Relaxed surfaces of CsGe3Ta12C6Se6 (P-62m)

Miller indices refer to the conventional cell with roughly a = 5.7 Å, c = 18.1 Å. A slab's termination, or an adsorbate's site, needn't be the most stable one. Unless it was free, the lattice is the bulk crystal's, which may come from another functional.

A (0001) slab (12 C, 2 Cs, 6 Ge, 12 Se and 24 Ta atoms), relaxed in r2SCAN:
56
Lattice="5.7626 0 0 0 9.9811 0 0 0 34.3114" pbc="T T F"
Cs 5.749 0 8.538
Se 1.919 3.332 11.235
Se 4.797 4.991 11.238
Se 1.919 6.649 11.235
Se 1.95 0 11.254
Se 4.794 1.689 11.259
Se 4.794 8.293 11.259
Ta 3.853 0 13.017
Ta 0.968 1.676 13.007
Ta 3.833 3.343 13.006
Ta 0.953 4.991 12.996
Ta 3.833 6.638 13.006
Ta 0.968 8.305 13.007
C 5.761 3.329 14.15
C 5.761 6.652 14.15
C 0.006 0 14.15
C 2.884 1.666 14.152
C 2.875 4.991 14.154
C 2.884 8.315 14.152
Ta 1.92 0 15.277
Ta 4.803 1.667 15.279
Ta 1.922 3.33 15.281
Ta 4.805 4.991 15.282
Ta 1.922 6.651 15.281
Ta 4.803 8.314 15.279
Ge 3.842 0 17.154
Ge 0.961 1.663 17.155
Ge 3.842 3.328 17.156
Ge 0.961 4.991 17.157
Ge 3.842 6.654 17.156
Ge 0.961 8.318 17.155
Ta 1.924 0 19.029
Ta 4.803 1.66 19.031
Ta 1.921 3.323 19.032
Ta 4.802 4.991 19.034
Ta 1.921 6.658 19.032
Ta 4.803 8.321 19.031
C 5.757 0 20.158
C 2.88 1.661 20.162
C 0.002 3.325 20.16
C 2.888 4.991 20.161
C 0.002 6.657 20.16
C 2.88 8.32 20.162
Ta 3.834 0 21.316
Ta 0.952 1.648 21.306
Ta 3.849 3.314 21.304
Ta 0.972 4.991 21.294
Ta 3.849 6.667 21.304
Ta 0.952 8.333 21.306
Se 1.916 0 23.074
Se 4.8 1.658 23.076
Se 1.913 3.302 23.053
Se 4.831 4.991 23.058
Se 1.913 6.679 23.053
Se 4.8 8.323 23.076
Cs 2.868 4.991 25.773

A (0001) slab with O added as an adsorbate (12 C, 2 Cs, 6 Ge, 1 O, 12 Se and 24 Ta atoms), relaxed in r2SCAN with the first 49 atoms held:
57
Lattice="5.7626 0 0 0 9.9811 0 0 0 34.3114" pbc="T T F"
Cs 5.749 0 7.288
Se 1.95 0 10.004
Se 4.794 1.689 10.009
Se 1.919 3.332 9.985
Se 4.797 4.991 9.988
Se 1.919 6.649 9.985
Se 4.794 8.293 10.009
Ta 0.953 4.991 11.746
Ta 3.853 0 11.767
Ta 0.968 1.676 11.757
Ta 3.833 3.343 11.756
Ta 3.833 6.638 11.756
Ta 0.968 8.305 11.757
C 0.006 0 12.9
C 2.884 1.666 12.902
C 5.761 3.329 12.9
C 2.875 4.991 12.904
C 5.761 6.652 12.9
C 2.884 8.315 12.902
Ta 1.92 0 14.027
Ta 4.803 1.667 14.029
Ta 1.922 3.33 14.031
Ta 4.805 4.991 14.032
Ta 1.922 6.651 14.031
Ta 4.803 8.314 14.029
Ge 3.842 0 15.904
Ge 0.961 1.663 15.905
Ge 3.842 3.328 15.906
Ge 0.961 4.991 15.907
Ge 3.842 6.654 15.906
Ge 0.961 8.318 15.905
Ta 1.924 0 17.779
Ta 4.803 1.66 17.781
Ta 1.921 3.323 17.782
Ta 4.802 4.991 17.784
Ta 1.921 6.658 17.782
Ta 4.803 8.321 17.781
C 5.757 0 18.908
C 2.88 1.661 18.912
C 0.002 3.325 18.91
C 2.888 4.991 18.911
C 0.002 6.657 18.91
C 2.88 8.32 18.912
Ta 0.972 4.991 20.044
Ta 3.834 0 20.066
Ta 0.952 1.648 20.056
Ta 3.849 3.314 20.054
Ta 3.849 6.667 20.054
Ta 0.952 8.333 20.056
Se 1.914 0 21.832
Se 4.811 1.659 21.757
Se 1.902 3.317 21.801
Se 4.816 4.998 21.811
Se 1.925 6.657 21.814
Se 4.805 8.321 21.825
O 4.837 1.748 23.459
Cs 3.431 3.621 24.788

A (0001) slab with O added as an adsorbate (12 C, 2 Cs, 6 Ge, 1 O, 12 Se and 24 Ta atoms), relaxed in r2SCAN with the first 49 atoms held:
57
Lattice="5.7626 0 0 0 9.9811 0 0 0 34.3114" pbc="T T F"
Cs 5.749 0 7.288
Se 1.95 0 10.004
Se 4.794 1.689 10.009
Se 1.919 3.332 9.985
Se 4.797 4.991 9.988
Se 1.919 6.649 9.985
Se 4.794 8.293 10.009
Ta 0.953 4.991 11.746
Ta 3.853 0 11.767
Ta 0.968 1.676 11.757
Ta 3.833 3.343 11.756
Ta 3.833 6.638 11.756
Ta 0.968 8.305 11.757
C 0.006 0 12.9
C 2.884 1.666 12.902
C 5.761 3.329 12.9
C 2.875 4.991 12.904
C 5.761 6.652 12.9
C 2.884 8.315 12.902
Ta 1.92 0 14.027
Ta 4.803 1.667 14.029
Ta 1.922 3.33 14.031
Ta 4.805 4.991 14.032
Ta 1.922 6.651 14.031
Ta 4.803 8.314 14.029
Ge 3.842 0 15.904
Ge 0.961 1.663 15.905
Ge 3.842 3.328 15.906
Ge 0.961 4.991 15.907
Ge 3.842 6.654 15.906
Ge 0.961 8.318 15.905
Ta 1.924 0 17.779
Ta 4.803 1.66 17.781
Ta 1.921 3.323 17.782
Ta 4.802 4.991 17.784
Ta 1.921 6.658 17.782
Ta 4.803 8.321 17.781
C 5.757 0 18.908
C 2.88 1.661 18.912
C 0.002 3.325 18.91
C 2.888 4.991 18.911
C 0.002 6.657 18.91
C 2.88 8.32 18.912
Ta 0.972 4.991 20.044
Ta 3.834 0 20.066
Ta 0.952 1.648 20.056
Ta 3.849 3.314 20.054
Ta 3.849 6.667 20.054
Ta 0.952 8.333 20.056
Se 1.918 0 21.774
Se 4.8 1.654 21.831
Se 1.917 3.301 21.805
Se 4.827 4.991 21.81
Se 1.917 6.68 21.805
Se 4.8 8.328 21.831
O 1.909 0.001 23.446
Cs 2.836 4.993 24.596

A (0001) slab with O added as an adsorbate (12 C, 2 Cs, 6 Ge, 1 O, 12 Se and 24 Ta atoms), relaxed in r2SCAN with the first 49 atoms held:
57
Lattice="5.7626 0 0 0 9.9811 0 0 0 34.3114" pbc="T T F"
Cs 5.749 0 7.288
Se 1.95 0 10.004
Se 4.794 1.689 10.009
Se 1.919 3.332 9.985
Se 4.797 4.991 9.988
Se 1.919 6.649 9.985
Se 4.794 8.293 10.009
Ta 0.953 4.991 11.746
Ta 3.853 0 11.767
Ta 0.968 1.676 11.757
Ta 3.833 3.343 11.756
Ta 3.833 6.638 11.756
Ta 0.968 8.305 11.757
C 0.006 0 12.9
C 2.884 1.666 12.902
C 5.761 3.329 12.9
C 2.875 4.991 12.904
C 5.761 6.652 12.9
C 2.884 8.315 12.902
Ta 1.92 0 14.027
Ta 4.803 1.667 14.029
Ta 1.922 3.33 14.031
Ta 4.805 4.991 14.032
Ta 1.922 6.651 14.031
Ta 4.803 8.314 14.029
Ge 3.842 0 15.904
Ge 0.961 1.663 15.905
Ge 3.842 3.328 15.906
Ge 0.961 4.991 15.907
Ge 3.842 6.654 15.906
Ge 0.961 8.318 15.905
Ta 1.924 0 17.779
Ta 4.803 1.66 17.781
Ta 1.921 3.323 17.782
Ta 4.802 4.991 17.784
Ta 1.921 6.658 17.782
Ta 4.803 8.321 17.781
C 5.757 0 18.908
C 2.88 1.661 18.912
C 0.002 3.325 18.91
C 2.888 4.991 18.911
C 0.002 6.657 18.91
C 2.88 8.32 18.912
Ta 0.972 4.991 20.044
Ta 3.834 0 20.066
Ta 0.952 1.648 20.056
Ta 3.849 3.314 20.054
Ta 3.849 6.667 20.054
Ta 0.952 8.333 20.056
Se 1.917 0 21.823
Se 4.805 1.661 21.826
Se 1.924 3.303 21.799
Se 4.803 4.99 21.762
Se 1.924 6.679 21.799
Se 4.805 8.32 21.826
O 4.778 4.993 23.481
Cs 1.843 4.995 24.717

A (0001) slab (12 C, 2 Cs, 6 Ge, 12 Se and 24 Ta atoms), relaxed in r2SCAN with the first 49 atoms held:
56
Lattice="5.7626 0 0 0 9.9811 0 0 0 34.3114" pbc="T T F"
Cs 5.749 0 7.288
Se 1.95 0 10.004
Se 4.794 1.689 10.009
Se 1.919 3.332 9.985
Se 4.797 4.991 9.988
Se 1.919 6.649 9.985
Se 4.794 8.293 10.009
Ta 0.953 4.991 11.746
Ta 3.853 0 11.767
Ta 0.968 1.676 11.757
Ta 3.833 3.343 11.756
Ta 3.833 6.638 11.756
Ta 0.968 8.305 11.757
C 0.006 0 12.9
C 2.884 1.666 12.902
C 5.761 3.329 12.9
C 2.875 4.991 12.904
C 5.761 6.652 12.9
C 2.884 8.315 12.902
Ta 1.92 0 14.027
Ta 4.803 1.667 14.029
Ta 1.922 3.33 14.031
Ta 4.805 4.991 14.032
Ta 1.922 6.651 14.031
Ta 4.803 8.314 14.029
Ge 3.842 0 15.904
Ge 0.961 1.663 15.905
Ge 3.842 3.328 15.906
Ge 0.961 4.991 15.907
Ge 3.842 6.654 15.906
Ge 0.961 8.318 15.905
Ta 1.924 0 17.779
Ta 4.803 1.66 17.781
Ta 1.921 3.323 17.782
Ta 4.802 4.991 17.784
Ta 1.921 6.658 17.782
Ta 4.803 8.321 17.781
C 5.757 0 18.908
C 2.88 1.661 18.912
C 0.002 3.325 18.91
C 2.888 4.991 18.911
C 0.002 6.657 18.91
C 2.88 8.32 18.912
Ta 0.972 4.991 20.044
Ta 3.834 0 20.066
Ta 0.952 1.648 20.056
Ta 3.849 3.314 20.054
Ta 3.849 6.667 20.054
Ta 0.952 8.333 20.056
Se 4.811 1.64 21.82
Se 1.899 3.324 21.81
Se 4.819 5.011 21.803
Se 1.924 6.658 21.814
Se 4.802 8.32 21.823
Se 1.919 9.98 21.828
Cs 3.841 3.367 24.542
